Relaxed crystal structures

PbS (Pnma), relaxed in HSE06+D3:
{"group": "Pnma", "cell": {"a": 11.511, "b": 4.173, "c": 4.153}, "sites": [["Pb", "4c", 0.1243, 0.25, 0.102], ["S", "4c", 0.3573, 0.25, 0.0509]]}

HgSe (Pnma), relaxed in HSE06+D3:
{"group": "Pnma", "cell": {"a": 7.462, "b": 6.389, "c": 4.329}, "sites": [["Hg", "4c", 0.1134, 0.25, 0.2422], ["Se", "4c", 0.3588, 0.25, 0.6323]]}

HgSe (P63mc), no spin, relaxed in HSE06+D3:
{"group": "P6_3mc", "cell": {"a": 4.3, "c": 7.052}, "sites": [["Hg", "2b", "1/3", "2/3", 0], ["Se", "2b", "1/3", "2/3", 0.3744]]}

SnS (Pnma), relaxed in HSE06+D3:
{"group": "Pnma", "cell": {"a": 8.03, "b": 3.931, "c": 5.805}, "sites": [["Sn", "4c", 0.1113, 0.25, 0.6814], ["S", "4c", 0.1706, 0.25, 0.1235]]}

IBr (Cmcm), relaxed in HSE06+D3:
{"group": "Cmcm", "cell": {"a": 6.812, "b": 4.923, "c": 8.532}, "sites": [["I", "4a", 0, 0, 0], ["Br", "4c", 0, 0.3321, 0.25]]}

IBr (Cmcm), no spin, relaxed in HSE06+D3:
{"group": "Cmcm", "cell": {"a": 6.826, "b": 4.876, "c": 8.574}, "sites": [["I", "4a", 0, 0, 0], ["Br", "4c", 0, 0.3326, 0.25]]}

IBr (Pnma), relaxed in r2SCAN+D4:
{"group": "Pnma", "cell": {"a": 4.382, "b": 7.151, "c": 9.294}, "sites": [["I", "4c", 0.4025, 0.25, 0.1238], ["Br", "4c", 0.0876, 0.25, 0.8899]]}

AtBr (Pnma), relaxed in HSE06+D3:
{"group": "Pnma", "cell": {"a": 4.403, "b": 6.919, "c": 9.371}, "sites": [["At", "4c", 0.4158, 0.25, 0.1261], ["Br", "4c", 0.0728, 0.25, 0.8927]]}

SnS (Pnma), relaxed in r2SCAN+D4:
{"group": "Pnma", "cell": {"a": 8.364, "b": 3.917, "c": 6.402}, "sites": [["Sn", "4c", -0.0082, 0.25, 0.742], ["S", "4c", 0.174, 0.25, 0.0873]]}

AuI (Cmcm), relaxed in r2SCAN+D4:
{"group": "Cmcm", "cell": {"a": 6.848, "b": 7.115, "c": 5.682}, "sites": [["Au", "4a", 0, 0, 0], ["I", "4c", 0, 0.3091, 0.25]]}

BiAs (Pnma), relaxed in HSE06+D3:
{"group": "Pnma", "cell": {"a": 11.835, "b": 4.125, "c": 4.238}, "sites": [["Bi", "4c", 0.1304, 0.25, 0.2844], ["As", "4c", 0.3723, 0.25, 1.2297]]}

BiP (Pnma), relaxed in HSE06+D3:
{"group": "Pnma", "cell": {"a": 11.444, "b": 4.023, "c": 4.073}, "sites": [["Bi", "4c", 0.1281, 0.25, 0.2149], ["P", "4c", 0.3736, 0.25, 0.2595]]}
